Relaxed crystal structures

AgCrO2 (R-3m), relaxed in r2SCAN:
{"group": "R-3m", "cell": {"a": 2.972, "c": 18.653}, "sites": [["Ag", "3a", 0, 0, 0], ["Cr", "3b", 0, 0, 0.5], ["O", "6c", 0, 0, 0.1127]]}

Ag2CrF6 (P321), relaxed in r2SCAN:
{"group": "P321", "cell": {"a": 9.336, "c": 5.115}, "sites": [["Ag", "3e", 0.3858, 0, 0], ["Ag", "3f", 0.7168, 0, 0.5], ["Cr", "1a", 0, 0, 0], ["Cr", "2d", "1/3", "2/3", 0.4937], ["F", "6g", 0.1102, 0.9207, 0.7897], ["F", "6g", 0.3884, 0.5354, 0.7042], ["F", "6g", 0.2661, 0.788, 0.286]]}

Ag2CrIO6 (R3), relaxed in r2SCAN:
{"group": "R3", "cell": {"a": 5.175, "c": 16.794}, "sites": [["Ag", "3a", 0, 0, 0.36], ["Ag", "3a", 0, 0, 0.6471], ["I", "3a", 0, 0, 0.1665], ["Cr", "3a", 0, 0, 0.8379], ["O", "9b", 0.3179, 0.0356, 0.2324], ["O", "9b", 0.6608, 0.9494, 0.7709]]}

BaAgCrTeO6 (F-43m), relaxed in r2SCAN:
{"group": "F-43m", "cell": {"a": 7.89}, "sites": [["Te", "4a", 0, 0, 0], ["Cr", "4b", 0.5, 0.5, 0.5], ["Ba", "4c", 0.25, 0.25, 0.25], ["Ag", "4d", 0.75, 0.75, 0.75], ["O", "24f", 0.2442, 0, 0]]}

BaAgCrTeO6 (R3), relaxed in r2SCAN:
{"group": "R3", "cell": {"a": 5.574, "c": 13.676}, "sites": [["Te", "3a", 0, 0, 0], ["Cr", "3a", 0, 0, 0.5001], ["Ba", "3a", 0, 0, 0.2501], ["Ag", "3a", 0, 0, 0.7501], ["O", "9b", 0.2042, 0.3253, 0.0817], ["O", "9b", 0.8187, 0.6746, 0.9185]]}

AgCrP2S6 (P-31c), relaxed in r2SCAN:
{"group": "P-31c", "cell": {"a": 6.034, "c": 13.577}, "sites": [["Ag", "2d", "2/3", "1/3", 0.25], ["Cr", "2a", 0, 0, 0.25], ["P", "4f", "1/3", "2/3", 0.1696], ["S", "12i", 0.2953, 0.323, 0.131]]}

AgCr(SeO3)2 (R-3), relaxed in r2SCAN:
{"group": "R-3", "cell": {"a": 5.023, "c": 17.686}, "sites": [["Cr", "3a", 0, 0, 0], ["Ag", "3b", 0, 0, 0.5], ["Se", "6c", 0, 0, 0.2308], ["O", "18f", 0.3387, 0.3032, 0.0654]]}

Ag3CrO4 (C2), relaxed in r2SCAN:
{"group": "C2", "cell": {"a": 10.274, "b": 4.811, "c": 5.083, "beta": 112.74}, "sites": [["Ag", "2a", 0, 0, 0], ["Ag", "4c", 0.2421, 0.4347, 0.1786], ["Cr", "2b", 0, 0.4148, 0.5], ["O", "4c", 0.0787, 0.627, 0.7863], ["O", "4c", 0.1195, 0.2064, 0.4356]]}

AgCrP2S6 (P312), relaxed in r2SCAN:
{"group": "P312", "cell": {"a": 5.973, "c": 6.596}, "sites": [["Ag", "1a", 0, 0, 0], ["Cr", "1d", "1/3", "2/3", 0.5], ["P", "2i", "2/3", "1/3", 0.3351], ["S", "6l", 0.0118, 0.3657, 0.7403]]}

AgCrP2S6 (R3), relaxed in r2SCAN:
{"group": "R3", "cell": {"a": 5.992, "c": 20.101}, "sites": [["Cr", "3a", 0, 0, 0], ["Ag", "3a", 0, 0, 0.8191], ["P", "3a", 0, 0, 0.3875], ["P", "3a", 0, 0, 0.2791], ["S", "9b", 0.6808, 0.7102, 0.0805], ["S", "9b", 0.3113, 0.3243, 0.9229]]}

AgCrOF4 (P4/n), relaxed in r2SCAN:
{"group": "P4/n", "origin": 2, "cell": {"a": 6.342, "c": 5.107}, "sites": [["Ag", "2a", 0.25, 0.75, 0], ["Cr", "2c", 0.25, 0.25, 0.3543], ["O", "2c", 0.25, 0.25, 0.6546], ["F", "8g", 0.467, 0.4105, 0.2446]]}
